Relaxed structures from a DFT study of a C dangling bond (backed by three Si) near the interface of SiO2 on 4H-SiC(11-20)

They can include metastable forms and reference structures, such as a clean host or a free molecule. Learned potentials proposed many of the starting structures, and made any amorphous part.

A periodic cell (C80H3O57Si106, charge -1), relaxed in r2SCAN:
246
Lattice="10.6618 0 0 0 10.0772 0 0.455 0.5969 26.1351" pbc="T T T"
C 8.106 2.117 0.522
Si 2.795 0.18 0.612
C 2.818 2.097 0.586
C 6.42 9.523 0.616
Si 8.122 0.215 0.71
Si 4.565 5.196 0.713
C 4.554 7.089 0.655
C 10.052 7.217 0.73
Si 6.345 7.625 0.662
C 1.087 9.511 0.75
Si 1.014 2.717 0.785
Si 6.331 2.731 0.768
C 0.939 4.524 0.806
C 6.336 4.602 0.819
Si 9.997 5.321 0.764
Si 1.18 7.653 0.867
Si 9.032 2.74 2.134
Si 0.128 0.172 2.216
Si 5.443 0.155 2.156
Si 3.694 2.68 2.173
C 3.686 4.557 2.236
Si 1.885 5.143 2.217
C 7.269 7.108 2.221
Si 3.71 7.715 2.242
Si 9.052 7.761 2.217
C 3.671 9.623 2.191
C 9.014 9.652 2.223
C 0.116 2.04 2.267
C 5.462 2.041 2.257
C 9.017 4.625 2.265
Si 7.254 5.222 2.307
C 1.983 7.03 2.36
Si 2.798 0.172 3.739
Si 8.129 0.196 3.747
C 2.795 2.063 3.739
C 8.132 2.088 3.72
C 6.356 9.617 3.722
Si 1.01 2.69 3.783
Si 6.351 2.686 3.777
C 1.028 4.568 3.826
C 6.343 4.575 3.816
Si 4.569 5.199 3.77
Si 9.919 5.205 3.788
C 4.61 7.102 3.772
C 9.917 7.112 3.778
Si 1.04 7.713 3.806
Si 6.378 7.732 3.756
C 1.029 9.604 3.763
Si 0.136 0.169 5.298
Si 5.464 0.168 5.277
C 0.13 2.059 5.327
C 5.463 2.061 5.316
Si 3.683 2.686 5.283
Si 9.019 2.694 5.283
C 3.688 4.575 5.319
C 9.02 4.581 5.329
Si 1.911 5.201 5.33
Si 7.244 5.207 5.327
C 1.923 7.099 5.346
C 7.254 7.105 5.308
Si 3.698 7.724 5.3
Si 9.027 7.732 5.303
C 3.689 9.614 5.291
C 9.014 9.624 5.296
Si 2.799 0.168 6.829
Si 8.13 0.172 6.832
C 2.796 2.063 6.835
C 8.127 2.067 6.838
Si 6.35 2.687 6.848
Si 4.579 5.205 6.847
C 4.586 7.101 6.842
Si 6.361 7.727 6.836
C 6.353 9.616 6.831
Si 1.018 2.688 6.856
C 1.024 4.576 6.879
C 6.355 4.576 6.868
Si 9.912 5.208 6.853
C 9.915 7.106 6.852
Si 1.031 7.727 6.86
C 1.021 9.616 6.85
C 5.46 2.063 8.395
C 10.789 2.065 8.409
Si 3.681 2.685 8.371
Si 9.014 2.69 8.38
C 3.691 4.574 8.393
C 9.022 4.579 8.394
Si 1.916 5.206 8.402
Si 7.247 5.208 8.392
C 1.92 7.103 8.401
C 7.251 7.104 8.381
Si 3.696 7.724 8.371
Si 9.027 7.729 8.381
C 3.686 9.613 8.378
C 9.015 9.618 8.381
Si 5.462 10.245 8.372
Si 10.793 10.249 8.385
C 2.789 2.058 9.908
C 8.121 2.065 9.927
Si 1.014 2.689 9.949
Si 6.345 2.687 9.936
C 1.031 4.577 9.95
C 6.361 4.576 9.938
Si 4.585 5.203 9.925
Si 9.917 5.208 9.921
C 4.592 7.097 9.903
C 9.923 7.104 9.923
Si 1.033 7.729 9.93
Si 6.367 7.727 9.911
C 1.014 9.621 9.935
C 6.347 9.617 9.92
Si 2.793 10.242 9.915
Si 8.125 10.247 9.915
Si 3.668 2.679 11.437
C 7.28 7.104 11.446
Si 3.705 7.712 11.43
C 5.445 2.066 11.486
C 10.774 2.08 11.518
Si 9.003 2.691 11.462
C 3.697 4.562 11.467
C 9.035 4.579 11.46
Si 1.93 5.209 11.48
Si 7.257 5.207 11.465
C 1.929 7.104 11.465
Si 9.051 7.735 11.458
C 3.678 9.603 11.46
C 9.007 9.622 11.457
Si 5.444 10.251 11.456
Si 10.784 10.258 11.475
C 2.736 2.035 12.922
C 4.649 7.036 12.906
C 8.084 2.047 12.999
Si 6.33 2.687 13.042
C 6.379 4.57 13.025
Si 4.597 5.158 13.009
Si 9.95 5.231 12.973
C 9.954 7.114 13.008
Si 1.074 7.743 13.015
Si 6.384 7.738 12.956
C 0.999 9.62 13.016
C 6.306 9.629 12.993
Si 2.766 10.232 12.993
Si 8.085 10.227 12.989
Si 1.018 2.724 13.068
C 1.081 4.622 13.057
Si 3.567 2.594 14.446
Si 8.972 2.731 14.446
Si 3.857 7.679 14.405
C 9.036 4.611 14.484
Si 7.285 5.299 14.502
C 2.074 7.205 14.54
C 7.261 7.16 14.506
Si 9.02 7.702 14.531
C 3.721 9.52 14.488
C 8.988 9.558 14.473
Si 10.697 10.217 14.518
C 5.355 2.038 14.573
C 10.717 2.036 14.596
C 3.725 4.497 14.599
Si 1.991 5.325 14.607
Si 5.449 10.219 14.585
H 8.495 9.935 15.377
H 2.869 2.08 15.64
O 4.759 7.26 15.742
O 0.959 5.053 15.836
O 3.059 9.476 15.816
O 6.199 9.463 15.843
O 5.469 2.69 15.889
O 6.435 5.004 15.867
Si 10.013 5.312 15.921
O 9.701 6.923 15.859
O 0.56 9.466 15.872
O 8.44 2.342 15.967
O 0.327 2.427 16.009
Si 4.987 4.283 16.002
Si 6.296 7.816 15.98
Si 1.782 8.404 15.969
Si 9.668 2.804 16.954
O 9.593 4.426 17.226
O 4.359 4.617 17.438
O 6.945 7.477 17.432
O 1.652 7.603 17.355
O 9.648 2.066 18.353
Si 7.169 8.113 18.923
Si 4.547 4.296 19.005
Si 1.728 7.805 18.956
O 8.609 8.871 18.972
O 5.863 9.049 19.141
O 3.301 8.078 19.207
O 3.942 2.855 19.317
O 0.624 8.928 19.35
O 6.116 4.3 19.366
O 3.762 10.467 19.629
O 1.407 6.487 19.847
Si 9.306 2.116 19.932
O 3.769 5.377 19.893
Si 4.416 9.038 19.861
Si 9.83 9.21 20.01
O 7.201 7.071 20.147
O 7.755 2.444 20.186
Si 3.294 1.753 20.277
O 1.696 1.951 20.275
O 9.681 0.661 20.474
O 10.173 3.213 20.729
Si 6.862 3.69 20.674
Si 2.477 5.713 20.803
Si 0.991 2.969 21.323
O 7.737 4.861 21.337
O 1.774 4.383 21.363
O 9.722 8.395 21.387
O 4.6 8.646 21.412
Si 7.176 6.347 21.6
O 3.708 1.792 21.831
O 5.781 3.258 21.766
O 3.019 6.62 22.033
O 5.654 6.355 22.159
Si 4.415 7.373 22.399
Si 4.987 2.223 22.708
O 8.11 7.006 22.736
O 0.998 2.309 22.801
Si 8.988 8.359 22.826
O 5.903 0.94 22.991
O 7.987 9.588 23.115
Si 7.198 0.672 23.928
O 8.081 2.035 23.928
O 4.438 7.918 23.908
O 10.036 3.781 24.032
O 10.137 8.291 23.96
O 4.528 2.912 24.071
Si 0.862 3.163 24.18
O 2.236 4.035 24.283
O 7.594 4.569 24.44
Si 8.651 3.314 24.753
Si 3.608 3.713 25.138
Si 3.97 8.373 25.381
Si 10.305 8.978 25.413
O 6.481 10.467 25.379
O 4.358 5.113 25.506
Si 7.786 5.793 25.524
O 7.461 7.419 25.469
O 0.954 9.976 25.527
O 3.888 10.014 25.478
O 9.139 10.107 25.519
O 0.767 2.494 25.649
H 6.019 2.881 25.742
O 9.39 5.636 25.692
O 2.482 7.78 25.67

A periodic cell (C80H3O57Si106, net moment 1 μB), relaxed in r2SCAN:
246
Lattice="10.6618 0 0 0 10.0772 0 0.455 0.5969 26.1351" pbc="T T T"
C 8.1 2.117 0.516
Si 2.808 0.156 0.612
C 2.825 2.082 0.58
C 6.42 9.523 0.613
Si 8.12 0.216 0.707
Si 4.573 5.197 0.719
C 4.554 7.084 0.658
C 10.051 7.227 0.728
Si 6.343 7.629 0.657
C 1.09 9.51 0.749
Si 1.023 2.616 0.763
Si 6.326 2.729 0.762
C 6.338 4.601 0.809
Si 9.925 5.366 0.751
C 0.879 4.478 0.881
Si 1.179 7.661 0.876
Si 9.023 2.732 2.128
Si 0.128 0.165 2.22
Si 5.45 0.154 2.159
Si 3.698 2.671 2.181
C 3.692 4.554 2.238
C 7.272 7.111 2.215
Si 3.721 7.717 2.246
Si 9.048 7.772 2.226
C 3.676 9.621 2.19
C 9.015 9.658 2.222
C 0.117 2.047 2.263
C 5.462 2.042 2.252
C 9.033 4.624 2.255
Si 1.925 5.167 2.283
Si 7.251 5.228 2.299
C 1.985 7.035 2.366
Si 2.804 0.17 3.744
C 2.796 2.062 3.737
C 8.136 2.091 3.714
C 6.36 9.619 3.721
Si 8.131 0.198 3.753
Si 1.014 2.682 3.791
Si 6.354 2.685 3.778
C 1.022 4.564 3.819
C 6.355 4.575 3.808
Si 4.583 5.203 3.78
Si 9.916 5.215 3.797
C 4.614 7.103 3.772
C 9.918 7.117 3.777
Si 1.039 7.72 3.819
Si 6.382 7.735 3.76
C 1.031 9.609 3.761
Si 0.137 0.17 5.306
Si 5.468 0.17 5.282
C 0.132 2.061 5.323
C 5.467 2.063 5.312
Si 3.688 2.686 5.29
Si 9.02 2.696 5.287
C 3.693 4.576 5.316
C 9.024 4.583 5.324
Si 1.919 5.206 5.339
Si 7.247 5.211 5.331
C 1.925 7.101 5.346
C 7.256 7.107 5.306
Si 3.703 7.727 5.306
Si 9.027 7.736 5.312
C 3.692 9.616 5.289
C 9.017 9.628 5.296
Si 2.803 0.17 6.835
Si 8.132 0.175 6.838
C 2.799 2.065 6.832
C 8.13 2.07 6.834
C 4.589 7.104 6.841
Si 6.363 7.73 6.841
C 1.024 9.618 6.848
C 6.355 9.619 6.83
Si 1.021 2.688 6.862
Si 6.353 2.689 6.853
C 1.027 4.577 6.871
C 6.358 4.579 6.864
Si 4.583 5.208 6.853
Si 9.914 5.212 6.858
C 9.917 7.109 6.85
Si 1.033 7.73 6.868
C 5.463 2.066 8.393
C 10.792 2.068 8.405
Si 3.685 2.688 8.376
Si 9.017 2.693 8.384
C 3.694 4.577 8.391
C 9.026 4.581 8.391
Si 1.919 5.209 8.405
Si 7.25 5.211 8.396
C 1.922 7.106 8.399
C 7.254 7.107 8.379
Si 3.699 7.727 8.377
Si 9.028 7.732 8.386
C 3.688 9.616 8.377
C 9.018 9.621 8.379
Si 5.465 10.248 8.377
Si 10.795 10.252 8.391
C 2.792 2.061 9.906
C 8.124 2.068 9.925
Si 6.348 2.69 9.939
C 1.033 4.58 9.945
C 6.364 4.579 9.935
Si 4.588 5.206 9.928
Si 9.92 5.212 9.924
C 4.594 7.1 9.902
C 9.925 7.107 9.921
Si 1.035 7.732 9.934
Si 6.369 7.731 9.915
C 1.016 9.624 9.933
C 6.349 9.62 9.919
Si 2.795 10.245 9.919
Si 8.127 10.25 9.919
Si 1.017 2.692 9.953
Si 3.672 2.682 11.439
C 7.282 7.108 11.445
Si 3.707 7.716 11.433
C 5.448 2.07 11.484
C 10.777 2.083 11.516
Si 9.006 2.694 11.466
C 3.7 4.565 11.465
C 9.038 4.582 11.459
Si 1.933 5.213 11.482
Si 7.26 5.21 11.467
C 1.932 7.107 11.464
Si 9.053 7.738 11.462
C 3.681 9.606 11.459
C 9.01 9.625 11.457
Si 5.446 10.254 11.459
Si 10.786 10.261 11.479
C 2.739 2.038 12.921
C 4.651 7.039 12.905
C 8.088 2.051 12.999
Si 6.334 2.691 13.043
C 6.381 4.574 13.024
Si 4.6 5.162 13.01
Si 9.952 5.234 12.975
C 9.956 7.117 13.007
Si 1.075 7.747 13.017
Si 6.386 7.742 12.958
C 1.001 9.623 13.016
C 6.308 9.633 12.993
Si 2.768 10.235 12.995
Si 8.087 10.231 12.992
Si 1.021 2.728 13.07
C 1.084 4.625 13.055
Si 3.57 2.597 14.447
Si 8.976 2.735 14.45
Si 3.859 7.682 14.405
C 9.039 4.614 14.484
Si 7.289 5.303 14.503
C 2.076 7.209 14.538
C 7.264 7.163 14.505
Si 9.023 7.706 14.533
C 3.723 9.524 14.488
C 8.99 9.562 14.473
Si 10.699 10.221 14.52
C 5.358 2.042 14.573
C 10.721 2.04 14.596
C 3.727 4.501 14.596
Si 1.994 5.329 14.607
Si 5.451 10.224 14.588
H 8.497 9.938 15.377
H 2.87 2.083 15.639
O 4.76 7.262 15.741
O 0.962 5.056 15.835
O 3.062 9.479 15.815
O 6.202 9.466 15.844
O 5.47 2.696 15.888
O 6.438 5.009 15.867
Si 10.016 5.317 15.923
O 9.704 6.928 15.859
O 0.562 9.469 15.873
O 8.446 2.344 15.971
O 0.334 2.431 16.008
Si 4.989 4.289 15.998
Si 6.297 7.818 15.979
Si 1.784 8.408 15.968
Si 9.677 2.808 16.954
O 9.598 4.43 17.227
O 4.357 4.624 17.433
O 6.943 7.48 17.433
O 1.655 7.604 17.352
O 9.666 2.073 18.358
Si 7.166 8.119 18.919
Si 4.55 4.286 18.993
Si 1.726 7.792 18.952
O 8.606 8.877 18.972
O 5.857 9.051 19.145
O 3.303 8.043 19.22
O 3.968 2.83 19.29
O 6.118 4.303 19.36
O 0.626 8.917 19.356
O 3.723 10.441 19.608
O 1.398 6.469 19.836
Si 9.312 2.113 19.931
O 3.763 5.344 19.9
Si 4.407 9.027 19.854
Si 9.83 9.208 20.004
O 7.201 7.077 20.148
Si 3.29 1.744 20.242
O 7.759 2.44 20.181
O 1.696 1.975 20.256
O 9.689 0.659 20.477
Si 6.867 3.689 20.66
O 10.168 3.207 20.753
Si 2.471 5.709 20.794
Si 0.996 2.978 21.315
O 7.736 4.859 21.336
O 1.767 4.394 21.392
O 9.712 8.394 21.386
O 4.597 8.653 21.414
Si 7.173 6.345 21.591
O 3.707 1.778 21.799
O 5.789 3.252 21.758
O 3.013 6.621 22.024
O 5.652 6.354 22.157
Si 4.41 7.37 22.383
Si 4.977 2.218 22.675
O 8.104 6.996 22.742
O 1.034 2.32 22.804
Si 8.977 8.352 22.817
O 5.879 0.936 23.001
O 7.974 9.577 23.127
Si 7.179 0.663 23.921
O 8.07 2.024 23.922
O 4.421 7.89 23.908
O 4.485 2.925 24.029
O 10.027 3.774 24.044
O 10.128 8.284 23.96
Si 0.849 3.155 24.175
O 2.184 4.08 24.389
O 7.58 4.56 24.431
Si 8.632 3.301 24.741
Si 3.613 3.7 25.13
Si 3.963 8.341 25.377
Si 10.307 8.984 25.397
O 6.472 10.475 25.384
O 4.319 5.112 25.534
Si 7.763 5.797 25.495
O 7.446 7.422 25.46
O 0.978 9.952 25.519
O 3.872 9.981 25.476
O 9.155 10.119 25.521
O 0.752 2.446 25.634
H 6.008 2.889 25.733
O 9.374 5.657 25.661
O 2.478 7.723 25.701

A periodic cell (C80H3O57Si106, charge +1), relaxed in r2SCAN:
246
Lattice="10.6618 0 0 0 10.0772 0 0.455 0.5969 26.1351" pbc="T T T"
C 8.093 2.117 0.512
Si 2.813 0.145 0.61
C 2.823 2.076 0.579
C 6.419 9.523 0.612
Si 8.117 0.216 0.703
Si 4.573 5.2 0.717
Si 9.902 5.391 0.732
C 4.552 7.082 0.657
C 10.052 7.235 0.725
Si 6.341 7.631 0.652
C 1.089 9.507 0.743
Si 1.022 2.576 0.752
Si 6.32 2.727 0.755
C 6.336 4.601 0.802
C 0.829 4.444 0.945
Si 1.181 7.66 0.874
Si 9.013 2.722 2.123
Si 0.129 0.154 2.218
Si 5.453 0.151 2.159
C 5.46 2.041 2.248
Si 3.696 2.665 2.184
C 3.692 4.55 2.236
C 7.274 7.112 2.21
Si 3.726 7.717 2.245
Si 9.047 7.776 2.228
C 3.677 9.619 2.189
C 9.015 9.662 2.22
C 0.11 2.049 2.269
C 9.05 4.613 2.256
Si 1.94 5.177 2.299
Si 7.245 5.235 2.286
C 1.983 7.035 2.366
Si 2.808 0.168 3.747
C 2.796 2.061 3.736
C 8.136 2.091 3.712
C 6.361 9.619 3.719
Si 8.131 0.196 3.756
Si 1.017 2.674 3.796
Si 6.353 2.683 3.776
C 1.013 4.557 3.824
C 6.364 4.574 3.801
Si 4.587 5.206 3.78
Si 9.915 5.222 3.802
C 4.616 7.102 3.769
C 9.918 7.119 3.774
Si 1.039 7.721 3.823
Si 6.384 7.736 3.762
C 1.033 9.61 3.759
Si 0.137 0.169 5.309
Si 5.47 0.17 5.285
C 0.132 2.06 5.324
C 5.469 2.064 5.309
Si 3.691 2.685 5.293
Si 9.021 2.696 5.288
C 3.699 4.576 5.313
C 9.024 4.584 5.323
Si 1.931 5.213 5.346
Si 7.249 5.214 5.332
C 1.928 7.103 5.344
C 7.258 7.109 5.304
Si 3.707 7.729 5.309
Si 9.027 7.738 5.315
C 3.694 9.617 5.288
C 9.018 9.629 5.294
Si 2.805 0.171 6.838
Si 8.133 0.176 6.841
C 2.802 2.066 6.831
C 8.132 2.071 6.832
C 4.591 7.105 6.839
C 9.92 7.111 6.848
Si 6.365 7.733 6.844
C 1.027 9.62 6.847
C 6.357 9.62 6.828
Si 1.025 2.688 6.865
Si 6.355 2.691 6.853
C 1.028 4.577 6.866
C 6.361 4.58 6.861
Si 4.588 5.211 6.856
Si 9.916 5.216 6.861
Si 1.034 7.732 6.871
C 5.466 2.068 8.391
C 10.795 2.07 8.404
Si 3.688 2.689 8.377
Si 9.02 2.695 8.385
C 3.697 4.578 8.388
C 9.028 4.583 8.389
Si 1.925 5.214 8.407
Si 7.253 5.214 8.396
C 1.925 7.108 8.398
C 7.256 7.108 8.378
Si 3.702 7.73 8.379
Si 9.03 7.735 8.389
C 3.691 9.618 8.376
C 9.02 9.623 8.378
Si 5.467 10.25 8.379
Si 10.797 10.253 8.393
C 2.794 2.063 9.904
C 8.127 2.07 9.924
Si 6.351 2.693 9.939
C 1.035 4.581 9.942
C 6.366 4.581 9.934
Si 4.591 5.21 9.93
Si 9.923 5.215 9.926
C 4.597 7.103 9.901
C 9.928 7.11 9.92
Si 1.037 7.735 9.936
Si 6.372 7.733 9.917
C 1.019 9.627 9.932
C 6.352 9.622 9.918
Si 2.798 10.247 9.921
Si 8.129 10.252 9.922
Si 1.02 2.695 9.954
Si 3.674 2.686 11.438
C 7.285 7.11 11.444
Si 3.71 7.718 11.434
C 5.451 2.071 11.483
C 10.78 2.086 11.516
Si 9.009 2.698 11.467
C 3.702 4.568 11.463
C 9.04 4.585 11.458
Si 1.936 5.217 11.483
Si 7.263 5.213 11.468
C 1.934 7.11 11.463
Si 9.056 7.741 11.464
C 3.684 9.608 11.458
C 9.013 9.628 11.457
Si 5.449 10.256 11.461
Si 10.788 10.264 11.481
C 2.743 2.041 12.92
C 4.654 7.043 12.905
C 8.09 2.053 13.001
Si 6.337 2.695 13.039
C 6.384 4.576 13.023
Si 4.603 5.166 13.011
Si 9.956 5.238 12.978
C 9.958 7.121 13.007
Si 6.39 7.744 12.96
Si 1.078 7.75 13.018
C 1.004 9.627 13.016
C 6.311 9.635 12.993
Si 2.771 10.238 12.996
Si 8.091 10.233 12.994
Si 1.023 2.733 13.071
C 1.087 4.628 13.053
Si 3.568 2.603 14.447
Si 3.864 7.684 14.408
Si 8.979 2.739 14.454
C 9.043 4.618 14.485
Si 7.294 5.306 14.504
C 2.08 7.215 14.538
C 7.267 7.165 14.506
Si 9.027 7.709 14.536
C 3.725 9.53 14.49
C 8.993 9.565 14.475
Si 10.703 10.225 14.523
C 5.361 2.043 14.58
C 10.725 2.044 14.599
C 3.73 4.504 14.595
Si 1.997 5.334 14.608
Si 5.46 10.222 14.591
H 8.502 9.943 15.38
H 2.872 2.087 15.641
O 4.763 7.263 15.742
O 0.966 5.06 15.834
O 3.066 9.485 15.813
O 6.206 9.466 15.846
O 5.481 2.699 15.88
O 6.442 5.008 15.866
Si 10.02 5.321 15.926
O 9.709 6.932 15.859
O 0.567 9.474 15.874
O 8.45 2.347 15.974
O 0.337 2.435 16.008
Si 4.991 4.296 15.998
Si 6.301 7.817 15.983
Si 1.788 8.414 15.97
Si 9.681 2.812 16.959
O 9.601 4.434 17.228
O 4.357 4.624 17.432
O 6.943 7.477 17.436
O 1.661 7.606 17.351
O 9.674 2.08 18.364
Si 7.164 8.122 18.92
Si 4.55 4.274 18.991
Si 1.728 7.785 18.953
O 8.605 8.877 18.97
O 5.854 9.054 19.143
O 3.308 8.017 19.227
O 3.983 2.807 19.269
O 6.117 4.3 19.362
O 0.63 8.911 19.36
O 3.691 10.42 19.598
O 1.393 6.459 19.83
Si 4.402 9.02 19.85
Si 9.312 2.109 19.936
O 3.753 5.315 19.908
Si 9.832 9.205 20
Si 3.285 1.735 20.221
O 1.694 1.993 20.247
O 7.759 2.434 20.185
O 7.2 7.083 20.152
O 9.694 0.655 20.478
Si 6.868 3.685 20.659
O 10.16 3.199 20.774
Si 2.465 5.706 20.794
Si 0.997 2.984 21.315
O 7.736 4.856 21.336
O 1.755 4.403 21.416
O 9.704 8.39 21.384
O 4.6 8.656 21.414
Si 7.171 6.341 21.588
O 3.706 1.77 21.779
O 5.794 3.251 21.767
O 3.011 6.623 22.019
O 5.65 6.349 22.158
Si 4.409 7.367 22.372
Si 4.964 2.216 22.66
O 8.099 6.988 22.749
O 1.053 2.328 22.813
Si 8.969 8.346 22.81
O 5.858 0.934 23.013
O 7.964 9.569 23.134
Si 7.165 0.657 23.913
O 8.06 2.015 23.919
O 4.418 7.878 23.906
O 4.443 2.928 24.009
O 10.016 3.772 24.05
O 10.122 8.28 23.957
Si 0.836 3.156 24.174
O 2.148 4.11 24.448
O 7.569 4.555 24.426
Si 8.618 3.293 24.73
Si 3.605 3.703 25.126
Si 3.961 8.329 25.369
Si 10.307 8.99 25.383
O 6.468 10.475 25.387
O 4.309 5.111 25.541
Si 7.747 5.8 25.477
O 7.44 7.424 25.455
O 0.987 9.945 25.515
O 3.865 9.97 25.474
O 9.161 10.125 25.521
O 0.737 2.429 25.631
H 5.998 2.891 25.726
O 9.363 5.662 25.653
O 2.476 7.703 25.707

A periodic cell (C80H3O57Si106, charge +1), relaxed in HSE06:
246
Lattice="10.6618 0 0 0 10.0772 0 0.455 0.5969 26.1351" pbc="T T T"
C 8.093 2.111 0.535
Si 2.814 0.128 0.627
C 2.83 2.063 0.592
C 6.418 9.517 0.62
Si 8.116 0.207 0.724
Si 4.577 5.193 0.739
C 4.552 7.072 0.669
C 10.055 7.233 0.739
Si 6.341 7.621 0.667
Si 1.029 2.535 0.759
Si 6.321 2.721 0.775
C 6.339 4.593 0.826
Si 9.882 5.402 0.751
C 1.085 9.501 0.75
Si 1.184 7.657 0.893
C 0.806 4.42 0.987
Si 9.012 2.709 2.139
Si 0.132 0.143 2.231
Si 5.457 0.14 2.17
Si 3.698 2.652 2.199
C 7.279 7.104 2.221
Si 9.049 7.773 2.245
C 3.68 9.61 2.2
C 9.018 9.656 2.235
C 0.113 2.045 2.277
C 5.46 2.03 2.261
C 3.694 4.539 2.25
C 9.065 4.603 2.268
Si 1.953 5.175 2.336
Si 7.251 5.229 2.304
Si 3.731 7.71 2.256
C 1.986 7.027 2.381
C 2.796 2.052 3.743
C 8.137 2.084 3.72
C 6.364 9.612 3.727
Si 2.809 0.159 3.756
Si 8.132 0.19 3.769
Si 1.019 2.663 3.809
Si 6.354 2.674 3.787
C 1.014 4.547 3.831
C 6.37 4.566 3.81
Si 4.594 5.198 3.794
Si 9.919 5.217 3.819
C 4.621 7.094 3.776
C 9.922 7.112 3.782
Si 1.041 7.716 3.837
Si 6.388 7.729 3.773
C 1.035 9.604 3.766
Si 0.138 0.162 5.317
Si 5.472 0.163 5.291
C 0.132 2.053 5.327
C 5.469 2.057 5.313
Si 3.693 2.677 5.3
Si 9.021 2.689 5.297
C 3.702 4.569 5.317
C 9.026 4.577 5.328
Si 7.252 5.207 5.343
C 1.932 7.096 5.349
C 7.262 7.101 5.308
Si 3.711 7.722 5.315
Si 9.03 7.732 5.324
C 3.696 9.61 5.291
C 9.02 9.622 5.299
Si 1.935 5.206 5.356
Si 2.806 0.165 6.841
Si 8.134 0.171 6.845
C 2.802 2.059 6.83
C 8.132 2.065 6.833
C 4.595 7.098 6.839
C 9.924 7.104 6.849
Si 6.368 7.727 6.848
C 1.029 9.613 6.847
C 6.359 9.614 6.828
Si 1.026 2.681 6.869
Si 6.356 2.684 6.858
C 1.031 4.57 6.866
C 6.363 4.574 6.862
Si 4.591 5.205 6.861
Si 9.919 5.21 6.866
Si 1.037 7.726 6.876
C 5.466 2.062 8.387
C 10.794 2.064 8.401
Si 3.689 2.684 8.377
Si 9.02 2.689 8.386
C 3.699 4.573 8.386
C 9.03 4.577 8.386
Si 1.927 5.207 8.408
Si 7.255 5.208 8.398
C 1.929 7.102 8.396
C 7.26 7.103 8.375
Si 3.704 7.724 8.378
Si 9.033 7.73 8.389
C 3.692 9.612 8.372
C 9.022 9.618 8.375
Si 5.468 10.245 8.378
Si 10.797 10.248 8.392
C 2.793 2.058 9.897
C 8.126 2.066 9.917
Si 6.351 2.688 9.936
C 1.036 4.577 9.936
C 6.368 4.577 9.928
Si 4.594 5.205 9.926
Si 9.925 5.21 9.921
C 4.601 7.098 9.893
C 9.931 7.105 9.913
Si 1.04 7.731 9.932
Si 6.374 7.728 9.913
C 1.02 9.622 9.925
C 6.354 9.618 9.91
Si 2.798 10.243 9.916
Si 8.129 10.248 9.916
Si 1.02 2.689 9.951
Si 3.675 2.682 11.431
C 9.041 4.581 11.447
C 7.289 7.106 11.434
Si 3.712 7.715 11.425
C 3.685 9.605 11.446
C 9.014 9.624 11.445
Si 5.449 10.254 11.449
C 5.451 2.068 11.472
C 10.778 2.083 11.505
Si 9.009 2.693 11.46
C 3.704 4.564 11.453
Si 1.938 5.212 11.475
Si 7.265 5.21 11.461
C 1.938 7.106 11.453
Si 9.058 7.738 11.455
Si 10.788 10.261 11.47
C 2.739 2.038 12.903
C 4.658 7.039 12.889
Si 6.391 7.744 12.946
C 8.091 2.051 12.987
Si 6.336 2.69 13.031
C 1.088 4.625 13.04
C 6.386 4.574 13.009
Si 4.605 5.162 12.999
Si 9.958 5.235 12.963
C 9.962 7.117 12.992
Si 1.081 7.748 13.006
C 1.005 9.624 12.999
C 6.311 9.634 12.976
Si 2.771 10.236 12.982
Si 8.089 10.231 12.979
Si 1.022 2.727 13.059
Si 3.575 2.6 14.426
Si 8.983 2.737 14.438
Si 3.866 7.689 14.386
C 9.042 4.617 14.467
Si 7.293 5.308 14.487
C 2.084 7.214 14.522
C 7.269 7.167 14.491
Si 9.028 7.708 14.516
C 3.721 9.531 14.475
C 8.994 9.563 14.455
Si 10.702 10.225 14.502
C 5.362 2.048 14.555
C 10.728 2.046 14.589
C 3.731 4.503 14.577
Si 2.001 5.334 14.588
Si 5.45 10.229 14.567
H 8.499 9.939 15.358
H 2.88 2.089 15.622
O 4.765 7.275 15.72
O 5.479 2.699 15.85
O 6.437 5.016 15.845
O 0.968 5.067 15.811
O 9.708 6.931 15.836
O 0.567 9.472 15.848
O 3.064 9.487 15.78
O 6.206 9.474 15.817
Si 10.024 5.325 15.899
Si 1.791 8.419 15.948
O 0.34 2.443 15.976
O 8.464 2.351 15.961
Si 4.996 4.287 15.975
Si 6.298 7.831 15.96
Si 9.695 2.825 16.934
O 9.611 4.443 17.203
O 1.669 7.634 17.342
O 4.366 4.608 17.413
O 6.931 7.508 17.422
O 9.7 2.111 18.348
Si 1.709 7.803 18.942
Si 7.145 8.138 18.909
Si 4.54 4.278 18.973
O 8.582 8.896 18.978
O 5.831 9.056 19.149
O 3.282 8.034 19.249
O 3.996 2.808 19.266
O 0.603 8.918 19.348
O 6.096 4.328 19.377
O 3.677 10.432 19.608
O 1.372 6.477 19.816
Si 9.32 2.138 19.912
O 3.716 5.312 19.872
Si 4.383 9.032 19.858
Si 9.814 9.228 19.993
O 7.769 2.477 20.149
O 7.19 7.093 20.136
Si 3.291 1.752 20.227
O 1.706 2.026 20.264
O 9.682 0.681 20.452
Si 6.869 3.707 20.651
O 10.162 3.212 20.774
Si 2.449 5.726 20.771
Si 0.996 3.016 21.319
O 7.727 4.881 21.333
O 1.736 4.44 21.419
O 9.701 8.44 21.394
O 4.583 8.678 21.424
Si 7.164 6.367 21.573
O 3.724 1.788 21.78
O 5.825 3.246 21.776
O 3.01 6.634 21.995
O 5.648 6.381 22.151
Si 4.397 7.382 22.368
Si 4.975 2.231 22.667
O 8.094 7.015 22.73
O 1.063 2.371 22.821
Si 8.965 8.368 22.814
O 5.857 0.953 23.052
O 7.959 9.58 23.163
Si 7.164 0.666 23.943
O 4.389 7.867 23.911
O 8.068 2.014 23.955
O 4.434 2.952 24.006
O 10.113 8.288 23.968
O 10.015 3.773 24.087
Si 0.836 3.166 24.193
O 2.137 4.124 24.514
O 7.571 4.547 24.456
Si 8.619 3.29 24.763
Si 3.61 3.7 25.146
Si 3.954 8.314 25.38
Si 10.308 8.988 25.395
O 6.475 10.48 25.417
Si 7.743 5.79 25.502
O 7.434 7.408 25.475
O 0.989 9.932 25.54
O 3.862 9.951 25.493
O 9.165 10.12 25.546
O 0.741 2.412 25.636
O 4.309 5.103 25.571
H 5.997 2.896 25.74
O 9.36 5.659 25.672
O 2.473 7.688 25.731
